Relaxed structures: Im-3m Li(111) on Pbcn FeAl3Si2(110)

4 cells of Li(111) on 1 of FeAl3Si2(110), with [1-21] along [1-10]; the film is strained by −0.1% and −4.5% in the plane and +1.5% along its normal. The learned potential PET-MAD placed the film on the substrate, for up to three pairs of terminations. DFT then relaxed up to 6 Å on each side of the interface, with the rest of the substrate held and the rest of the film rigid, and the same atoms of each slab alone.

The interface (Al36Fe12Li48Si24), relaxed in r2SCAN+rVV10:
120
Lattice="8.5032 0 0 0 9.3819 0 0 0 38.4" pbc="T T F"
Si 0.722 6.118 7.431
Si 4.969 7.956 7.428
Al 5.157 1.399 7.492
Si 7.695 1.514 7.505
Si 3.442 3.182 7.504
Al 0.906 3.298 7.493
Al 3.348 6.022 7.45
Al 7.594 8.05 7.452
Al 6.314 6.05 8.709
Al 2.065 8.019 8.71
Si 2.153 1.508 8.983
Si 6.404 3.183 8.988
Al 8.448 0.022 9.572
Al 0.013 4.706 9.555
Al 4.19 4.669 9.575
Al 4.269 9.364 9.552
Fe 0.027 2.348 9.74
Fe 4.279 2.341 9.737
Fe 4.192 7.031 9.657
Fe 8.445 7.041 9.655
Si 2.069 6.136 10.378
Si 6.325 7.935 10.376
Al 6.377 1.257 10.661
Al 2.123 3.434 10.659
Al 7.524 5.954 11.74
Si 4.931 6.157 11.742
Si 0.679 7.921 11.742
Al 3.269 8.122 11.741
Al 0.966 1.265 11.792
Si 3.553 1.467 11.809
Si 7.805 3.229 11.811
Al 5.22 3.432 11.79
Al 2.095 5.972 12.941
Al 6.346 8.101 12.941
Si 6.411 1.449 13.204
Si 2.16 3.242 13.204
Al 0.006 0.001 13.908
Al 4.256 4.69 13.911
Al 8.5 4.694 13.909
Fe 4.201 7.036 13.855
Fe 8.453 7.036 13.855
Al 4.245 9.38 13.901
Fe 0.052 2.347 13.966
Fe 4.303 2.345 13.965
Si 6.34 6.171 14.613
Si 2.091 7.9 14.614
Al 2.152 1.292 14.88
Al 6.405 3.401 14.881
Al 3.278 5.926 16.038
Si 0.678 6.19 16.011
Si 4.92 7.881 16.004
Al 7.522 8.133 16.022
Al 5.229 1.245 16.075
Si 7.833 1.475 16.084
Si 3.571 3.216 16.088
Al 0.985 3.453 16.091
Al 6.351 5.984 17.238
Al 2.105 8.061 17.243
Si 2.187 1.449 17.442
Si 6.435 3.234 17.454
Fe 4.304 2.301 18.133
Fe 0.061 2.377 18.144
Fe 4.204 6.997 18.07
Fe 8.463 7.061 18.059
Al 0.051 0.04 18.175
Al 4.293 4.642 18.22
Al 4.26 9.344 18.202
Al 0.013 4.726 18.253
Si 6.399 8.029 18.813
Al 6.387 1.241 19.024
Si 2.094 6.37 19.101
Al 2.153 3.197 19.228
Li 2.215 0.346 19.878
Li 6.449 3.528 20.031
Li 6.353 6.011 20.085
Li 4.25 7.71 20.542
Li 0.025 7.84 20.511
Li 0.048 1.721 20.683
Li 3.572 4.986 20.658
Li 4.346 2.026 20.773
Li 0.618 4.855 20.797
Li 6.266 -0.001 21.713
Li 2.061 6.9 22.072
Li 2.104 2.806 22.201
Li 3.11 0.105 22.864
Li 7.325 3.069 22.893
Li 7.362 6.506 22.931
Li 4.363 4.683 23.16
Li 0.404 0.06 23.432
Li 4.765 7.367 23.783
Li 4.87 2.041 23.916
Li 1.054 4.801 23.919
Li 6.486 9.345 24.915
Li 2.082 2.248 24.987
Li 2.076 7.24 24.97
Li 6.48 4.744 25.157
Li 3.619 0.028 25.944
Li 7.87 2.373 25.944
Li 3.619 4.719 25.944
Li 7.87 7.064 25.944
Li 0.815 0.03 26.835
Li 5.066 2.375 26.835
Li 0.815 4.721 26.835
Li 5.066 7.066 26.835
Li 6.512 0.032 27.964
Li 2.261 2.378 27.964
Li 6.512 4.723 27.964
Li 2.261 7.069 27.964
Li 3.698 0.033 28.994
Li 7.949 2.378 28.994
Li 3.698 4.724 28.994
Li 7.949 7.069 28.994
Li 0.901 0.036 29.697
Li 5.152 2.381 29.697
Li 0.901 4.727 29.697
Li 5.152 7.072 29.697
Li 6.613 0.037 31.052
Li 2.361 2.383 31.052
Li 6.613 4.728 31.052
Li 2.361 7.074 31.052

The strained slab of Im-3m Li(111) alone (Li48), relaxed in r2SCAN+rVV10:
48
Lattice="8.5032 0 0 0 9.3819 0 0 0 25.6" pbc="T T F"
Li 2.221 7.116 6.855
Li 7.304 7.141 7.628
Li 6.795 2.36 7.848
Li 3.944 0.605 7.867
Li 3.93 4.183 7.851
Li 0.702 0.175 8.507
Li 0.686 4.621 8.476
Li 4.546 7.077 8.845
Li 6.333 4.766 9.636
Li 1.773 7.068 9.641
Li 6.321 -0.001 9.68
Li 2.188 2.413 9.678
Li 7.918 2.386 10.614
Li 3.409 4.892 10.696
Li 7.658 7.061 10.652
Li 3.377 9.271 10.703
Li 4.949 2.382 11.12
Li 0.631 0.013 11.612
Li 0.64 4.744 11.6
Li 5.003 7.08 11.697
Li 6.356 0.115 12.632
Li 2.197 2.37 12.621
Li 6.355 4.644 12.619
Li 2.146 7.064 12.627
Li 3.606 0.023 13.637
Li 7.857 2.369 13.637
Li 3.606 4.714 13.637
Li 7.857 7.06 13.637
Li 0.801 0.025 14.528
Li 5.053 2.371 14.528
Li 0.801 4.716 14.528
Li 5.053 7.062 14.528
Li 6.499 0.028 15.657
Li 2.248 2.373 15.657
Li 6.499 4.719 15.657
Li 2.248 7.064 15.657
Li 3.684 0.028 16.688
Li 7.936 2.374 16.688
Li 3.684 4.719 16.688
Li 7.936 7.065 16.688
Li 0.887 0.031 17.391
Li 5.139 2.377 17.391
Li 0.887 4.722 17.391
Li 5.139 7.068 17.391
Li 6.599 0.033 18.745
Li 2.348 2.378 18.745
Li 6.599 4.724 18.745
Li 2.348 7.069 18.745

The interface (Al36Fe12Li48Si24), relaxed in r2SCAN+rVV10:
120
Lattice="8.5032 0 0 0 9.3819 0 0 0 38.4" pbc="T T F"
Al 2.096 6.083 7.424
Al 6.35 8.009 7.445
Si 6.357 1.518 7.81
Si 2.105 3.166 7.807
Al 0.033 0.019 8.002
Al 4.275 4.673 8.006
Al 8.431 4.706 8.044
Al 4.173 9.37 8.038
Fe 4.192 7.021 8.315
Fe 8.445 7.054 8.316
Fe 4.263 2.338 8.43
Fe 0.015 2.356 8.431
Si 6.313 6.098 8.944
Si 2.064 7.972 8.95
Al 2.126 1.182 9.259
Al 6.377 3.51 9.253
Al 3.277 5.915 10.301
Si 0.662 6.174 10.322
Si 4.915 7.907 10.324
Al 7.525 8.165 10.302
Al 5.207 1.233 10.368
Si 7.801 1.49 10.419
Si 3.551 3.21 10.421
Al 0.961 3.463 10.369
Al 6.354 6.001 11.504
Al 2.103 8.075 11.511
Si 2.149 1.498 11.795
Si 6.401 3.19 11.794
Fe 4.2 7.036 12.443
Fe 8.451 7.036 12.443
Al 4.249 0 12.492
Al 8.5 0 12.492
Fe 0.046 2.345 12.54
Fe 4.297 2.345 12.54
Al 4.249 4.691 12.492
Al 8.5 4.691 12.492
Si 2.087 6.14 13.191
Si 6.339 7.933 13.191
Al 6.404 1.281 13.455
Al 2.152 3.41 13.455
Si 3.535 1.489 14.638
Al 5.242 3.426 14.637
Al 7.553 5.947 14.599
Si 4.975 6.153 14.554
Si 0.68 7.949 14.588
Al 3.257 8.091 14.55
Al 0.949 1.261 14.673
Si 7.826 3.239 14.682
Al 2.076 5.951 15.732
Al 6.393 8.131 15.736
Si 6.425 1.479 16.057
Si 2.147 3.192 16.091
Al 4.278 0.029 16.616
Al 4.192 4.714 16.677
Fe 8.487 7.023 16.708
Fe 4.232 7.055 16.65
Al 8.487 0.008 16.826
Fe 4.286 2.372 16.784
Al 0.059 4.67 16.816
Fe 0.033 2.337 16.869
Si 6.358 6.123 17.37
Si 2.125 7.95 17.369
Al 6.335 3.409 17.78
Al 2.213 1.255 17.88
Si 5.103 7.94 18.676
Si 0.936 6.229 18.823
Al 4.892 1.204 18.892
Si 3.756 3.488 18.92
Al 3.477 6.057 18.876
Al 7.618 7.913 18.899
Si 7.596 1.532 18.985
Al 0.937 3.311 19.026
Li 7.246 5.109 19.887
Li 2.918 8.466 20.022
Li 6.44 0 20.585
Li 0.703 0.418 20.562
Li 2.796 2.062 20.631
Li 5.935 2.698 20.697
Li 1.718 5.021 20.904
Li 5.362 6.986 21.032
Li 4.309 4.528 21.459
Li 8.49 7.225 21.572
Li 8.471 2.788 21.676
Li 4.305 0.472 22.205
Li 2.917 7.131 22.832
Li 6.94 5.007 22.981
Li 7.274 0.348 23.14
Li 2.627 2.848 23.245
Li 1.593 0.21 23.569
Li 5.625 2.631 23.815
Li 1.19 5.106 23.875
Li 5.721 7.476 23.852
Li 4.177 5.059 24.74
Li 8.466 2.608 24.872
Li 8.498 7.44 24.876
Li 4.203 0.316 25.044
Li 7.022 0.334 25.975
Li 2.77 2.679 25.975
Li 7.022 5.025 25.975
Li 2.77 7.37 25.975
Li 1.323 0.336 26.866
Li 5.574 2.681 26.866
Li 1.323 5.027 26.866
Li 5.574 7.372 26.866
Li 4.128 0.338 27.995
Li 8.38 2.684 27.995
Li 4.128 5.029 27.995
Li 8.38 7.375 27.995
Li 6.943 0.339 29.025
Li 2.691 2.684 29.025
Li 6.943 5.03 29.025
Li 2.691 7.375 29.025
Li 1.237 0.342 29.728
Li 5.488 2.687 29.728
Li 1.237 5.033 29.728
Li 5.488 7.378 29.728
Li 4.028 0.343 31.083
Li 8.279 2.689 31.083
Li 4.028 5.034 31.083
Li 8.279 7.38 31.083
